Relaxed structures from a DFT study of gaseous ReO2Me; name: methyldioxorhenium

They can include metastable forms and fragments. An ion may have rearranged or come apart. Learned potentials proposed many of the starting structures.

The neutral form of Re(O)2Me (1 C, 3 H, 2 O and 1 Re atoms, singlet), relaxed in ωB97X-D3(BJ):
7
pbc="F F F"
Re 0.54 0.344 -0.861
O 0.026 1.777 -1.574
O 2.183 -0.006 -0.932
C -0.507 -0.355 0.718
H -1.323 0.252 1.105
H 0.037 -0.87 1.508
H -0.955 -1.143 0.037

The cation of Re(O)2Me (1 C, 3 H, 2 O and 1 Re atoms, charge +1, doublet), relaxed in ωB97X-D3(BJ):
7
pbc="F F F"
Re 0.479 -0.506 -0.954
O -0.453 -1.859 -1.154
O 0.159 0.597 -2.145
C -0.01 0.335 0.823
H 0.672 1.192 0.929
H 0.196 -0.435 1.582
H -1.042 0.677 0.919

The anion of Re(O)2Me (1 C, 3 H, 2 O and 1 Re atoms, charge -1, doublet), relaxed in ωB97X-D3(BJ):
7
pbc="F F F"
Re 0.845 0.515 -0.624
O 0.42 2.035 -1.316
O 2.326 -0.362 -0.711
C -0.694 -0.409 0.505
H -0.967 0.183 1.388
H -0.334 -1.384 0.852
H -1.596 -0.578 -0.095
